Relaxed structures: P42/mnm RuO2(110) on P4mm PbTiO3(100)

4 cells of RuO2(110) on 5 of PbTiO3(100), with [1-1-2] along [02-1]; the film is strained by +3.6% and −1.2% in the plane and +0.1% along its normal. The learned potential PET-MAD placed the film on the substrate, for up to three pairs of terminations. DFT then relaxed up to 6 Å on each side of the interface, with the rest of the substrate held and the rest of the film rigid, and the same atoms of each slab alone.

The strained slab of P42/mnm RuO2(110) alone (64 O and 32 Ru atoms), relaxed in r2SCAN+rVV10:
96
Lattice="-7.7907 4.1329 0 -3.8953 -8.2659 0 0 0 25.6" pbc="T T F"
O -7.157 -4.246 6.892
O -4.235 -3.213 6.893
O -1.314 -2.18 6.893
O -6.183 2.986 6.894
O -4.332 -8.006 8.028
O -5.112 -5.657 8.028
Ru -8.617 -4.765 7.968
O -2.191 -4.623 8.027
Ru -5.695 -3.732 7.968
O -9.201 -2.84 8.028
Ru -2.774 -2.699 7.968
O -6.279 -1.806 8.028
O -3.358 -0.773 8.028
O -7.06 0.543 8.027
O -4.138 1.576 8.028
Ru -7.643 2.467 7.968
Ru -3.261 -6.315 8.18
Ru -8.13 -1.149 8.18
Ru -5.209 -0.115 8.18
Ru -2.287 0.918 8.18
O -7.156 -4.248 9.286
O -4.234 -3.215 9.286
O -1.313 -2.182 9.286
O -6.182 2.984 9.286
O -3.261 -6.314 10.025
O -8.13 -1.148 10.025
O -5.209 -0.115 10.025
O -2.287 0.918 10.025
Ru -4.721 -6.831 11.241
O -8.216 -5.963 11.219
O -5.294 -4.929 11.219
Ru -7.156 -4.248 11.201
O -2.373 -3.896 11.219
O -9.018 -3.567 11.22
Ru -4.234 -3.215 11.201
O -6.096 -2.534 11.219
Ru -1.313 -2.182 11.201
Ru -9.59 -1.665 11.241
O -3.175 -1.501 11.22
Ru -6.669 -0.632 11.241
O -0.253 -0.467 11.22
Ru -3.747 0.401 11.241
O -7.242 1.27 11.219
Ru -6.182 2.984 11.201
O -3.26 -6.314 12.451
O -8.13 -1.148 12.451
O -5.208 -0.115 12.451
O -2.287 0.918 12.451
O -7.156 -4.248 13.151
O -4.234 -3.215 13.151
O -1.313 -2.182 13.151
O -6.182 2.984 13.151
O -4.322 -8.024 14.384
Ru -3.261 -6.312 14.401
O -5.12 -5.635 14.387
Ru -8.617 -4.764 14.37
O -2.199 -4.602 14.387
Ru -5.695 -3.731 14.37
O -9.191 -2.858 14.384
Ru -2.774 -2.698 14.37
O -6.269 -1.825 14.384
Ru -8.13 -1.146 14.401
O -3.348 -0.792 14.384
Ru -5.208 -0.113 14.401
O -7.068 0.564 14.387
Ru -2.287 0.921 14.401
O -4.146 1.597 14.387
Ru -7.643 2.469 14.37
O -7.157 -4.248 15.59
O -4.235 -3.214 15.59
O -1.314 -2.181 15.59
O -6.183 2.985 15.59
O -3.261 -6.316 16.341
O -8.131 -1.15 16.341
O -5.209 -0.117 16.341
O -2.288 0.917 16.341
Ru -7.158 -4.247 17.451
Ru -4.237 -3.214 17.451
Ru -1.315 -2.181 17.451
Ru -6.184 2.986 17.451
Ru -4.725 -6.833 17.635
O -8.228 -5.935 17.606
O -5.306 -4.902 17.606
O -2.385 -3.869 17.606
O -9.012 -3.592 17.608
O -6.09 -2.559 17.608
Ru -9.594 -1.667 17.635
O -3.169 -1.526 17.608
Ru -6.673 -0.634 17.635
O -0.247 -0.492 17.608
Ru -3.751 0.4 17.635
O -7.254 1.297 17.606
O -3.267 -6.312 18.716
O -8.136 -1.146 18.716
O -5.215 -0.113 18.716
O -2.293 0.92 18.716

The interface (139 O, 25 Pb, 32 Ru and 25 Ti atoms), relaxed in r2SCAN+rVV10:
221
Lattice="-7.7907 4.1329 0 -3.8953 -8.2659 0 0 0 44.8" pbc="T T F"
O -7.788 -5.756 6.59
O -3.892 -5.756 6.59
O -7.788 -1.623 6.59
O -3.892 -1.623 6.59
O -7.788 2.51 6.59
O -9.738 -3.665 6.7
O -5.842 -3.665 6.7
O -1.947 -3.665 6.7
O -5.842 0.468 6.7
O -1.947 0.468 6.7
Ti -5.845 -6.03 6.779
Ti -9.741 -1.897 6.779
Ti -5.845 -1.897 6.779
Ti -1.95 -1.897 6.779
Ti -5.845 2.236 6.779
Pb -3.896 -8.19 8.443
Pb -7.791 -4.057 8.443
Pb -3.896 -4.057 8.443
Pb -7.791 0.076 8.443
Pb -3.896 0.076 8.443
O -5.843 -5.753 8.588
O -9.738 -1.62 8.588
O -5.843 -1.62 8.588
O -1.948 -1.62 8.588
O -5.843 2.512 8.588
Ti -5.849 -6.039 10.574
O -7.79 -5.717 10.551
O -3.894 -5.717 10.551
O -9.74 -3.671 10.554
O -5.845 -3.671 10.554
O -1.949 -3.671 10.554
Ti -9.745 -1.906 10.574
Ti -5.849 -1.906 10.574
Ti -1.954 -1.906 10.574
O -7.79 -1.584 10.551
O -3.894 -1.584 10.551
O -5.844 0.461 10.554
O -1.949 0.462 10.554
Ti -5.849 2.227 10.574
O -7.79 2.549 10.551
Pb -3.895 -8.25 12.488
O -5.843 -5.723 12.488
Pb -7.791 -4.117 12.488
Pb -3.895 -4.117 12.488
O -9.738 -1.59 12.488
O -5.843 -1.59 12.488
O -1.948 -1.59 12.488
Pb -7.791 0.016 12.488
Pb -3.895 0.016 12.488
O -5.843 2.542 12.488
Ti -5.843 -6.035 14.435
O -7.791 -5.723 14.435
O -3.895 -5.723 14.435
O -9.738 -3.69 14.435
O -5.843 -3.69 14.435
O -1.948 -3.69 14.435
Ti -9.738 -1.902 14.435
Ti -5.843 -1.902 14.435
Ti -1.948 -1.902 14.435
O -7.791 -1.59 14.435
O -3.895 -1.59 14.435
O -5.843 0.443 14.435
O -1.948 0.443 14.435
Ti -5.843 2.231 14.435
O -7.791 2.542 14.435
Pb -3.895 -8.25 16.383
O -5.843 -5.723 16.383
Pb -7.791 -4.117 16.383
Pb -3.895 -4.117 16.383
O -9.738 -1.59 16.383
O -5.843 -1.59 16.383
O -1.948 -1.59 16.383
Pb -7.791 0.016 16.383
Pb -3.895 0.016 16.383
O -5.843 2.542 16.383
Ti -5.843 -6.035 18.33
O -7.791 -5.723 18.33
O -3.895 -5.723 18.33
O -9.738 -3.69 18.33
O -5.843 -3.69 18.33
O -1.948 -3.69 18.33
Ti -9.738 -1.902 18.33
Ti -5.843 -1.902 18.33
Ti -1.948 -1.902 18.33
O -7.791 -1.59 18.33
O -3.895 -1.59 18.33
O -5.843 0.443 18.33
O -1.948 0.443 18.33
Ti -5.843 2.231 18.33
O -7.791 2.542 18.33
O -5.864 -5.711 20.248
Pb -3.883 -4.127 20.25
O -9.717 -1.567 20.249
Pb -7.775 -4.138 20.271
O -5.828 -1.574 20.269
O -1.937 -1.597 20.287
Pb -7.797 -0.022 20.258
Pb -3.922 -0.024 20.256
Pb -0.012 -0.016 20.263
O -5.855 2.516 20.276
O -3.882 -5.723 22.134
Ti -5.816 -6.077 22.212
O -9.779 -3.765 22.195
O -5.809 -3.7 22.19
Ti -9.75 -2.001 22.232
O -7.787 -1.626 22.199
O -1.913 0.406 22.237
O -7.783 -5.704 22.256
O -1.91 -3.65 22.291
Ti -5.868 -1.941 22.3
Ti -1.975 -1.858 22.303
O -3.894 -1.56 22.252
O -5.817 0.426 22.288
Ti -5.823 2.223 22.253
O -7.791 2.585 22.316
O -5.785 -5.671 24.025
Pb -3.887 -4.271 24.052
O -9.783 -1.645 24.054
Pb -7.934 -0.151 24.058
Pb -4.027 -0.12 24.128
O -5.813 2.585 24.119
O -5.81 -1.65 24.195
O -1.956 -1.495 24.212
Pb -7.767 3.878 24.201
Pb -7.734 -4.481 24.298
O -7.416 -6.154 26.118
O -9.329 0.058 26.211
O -4.419 -5.191 26.333
O -6.409 1.027 26.349
Ru -5.946 -5.702 27.348
O -4.346 -0.369 27.323
Ru -4.917 1.574 27.346
O -9.417 -4.783 27.378
Ru -2.956 -4.65 27.402
O -6.498 -3.771 27.366
O -3.575 -2.739 27.384
O -10.189 -2.426 27.409
O -7.294 -1.399 27.381
Ru -7.886 0.521 27.401
O -1.452 0.662 27.368
O -8.44 2.439 27.404
Ru -11.273 -4.119 27.483
Ru -8.348 -3.092 27.502
Ru -5.434 -2.067 27.457
Ru -2.498 -1.049 27.485
O -4.462 -5.181 28.638
O -6.384 1.034 28.65
O -7.381 -6.205 28.654
O -9.312 0.005 28.688
O -5.425 -2.062 29.327
O -2.511 -1.027 29.343
O -11.27 -4.131 29.355
O -8.345 -3.102 29.359
O -5.51 -6.885 30.569
Ru -7.375 -6.202 30.569
Ru -4.455 -5.168 30.554
O -6.313 -4.483 30.566
Ru -9.809 -3.618 30.578
O -3.397 -3.452 30.567
Ru -6.882 -2.583 30.572
O -10.383 -1.719 30.573
Ru -3.967 -1.553 30.567
O -7.453 -0.683 30.574
Ru -1.045 -0.516 30.574
Ru -9.319 -0.001 30.585
O -4.539 0.346 30.573
Ru -6.397 1.035 30.559
O -8.259 1.719 30.574
O -5.343 2.749 30.571
O -11.269 -4.134 31.797
O -8.347 -3.101 31.797
O -5.426 -2.067 31.797
O -2.504 -1.034 31.797
O -7.373 -6.201 32.497
O -4.452 -5.168 32.497
O -9.321 -0.002 32.497
O -6.399 1.032 32.497
Ru -5.913 -5.683 33.716
O -9.408 -4.811 33.73
Ru -2.991 -4.65 33.716
Ru -11.269 -4.132 33.747
O -6.487 -3.777 33.73
Ru -8.348 -3.098 33.747
O -3.565 -2.744 33.73
O -10.207 -2.422 33.733
Ru -5.426 -2.065 33.747
O -7.286 -1.388 33.733
Ru -2.505 -1.032 33.747
O -4.364 -0.355 33.733
Ru -7.86 0.516 33.716
O -1.443 0.678 33.733
Ru -4.939 1.549 33.716
O -8.434 2.422 33.73
O -7.374 -6.2 34.935
O -4.453 -5.167 34.935
O -9.322 -0.001 34.935
O -6.401 1.032 34.935
O -11.27 -4.136 35.687
O -8.348 -3.102 35.687
O -5.427 -2.069 35.687
O -2.505 -1.036 35.687
Ru -7.376 -6.2 36.797
Ru -4.455 -5.166 36.797
Ru -9.324 0 36.797
Ru -6.402 1.033 36.797
O -5.524 -6.855 36.952
O -6.308 -4.511 36.954
Ru -9.812 -3.619 36.98
O -3.386 -3.478 36.954
Ru -6.89 -2.586 36.98
O -10.393 -1.688 36.952
Ru -3.969 -1.553 36.98
O -7.471 -0.655 36.952
Ru -1.047 -0.52 36.98
O -4.55 0.378 36.952
O -8.256 1.688 36.954
O -5.334 2.721 36.954
O -11.276 -4.132 38.062
O -8.354 -3.099 38.062
O -5.433 -2.066 38.062
O -2.511 -1.032 38.062
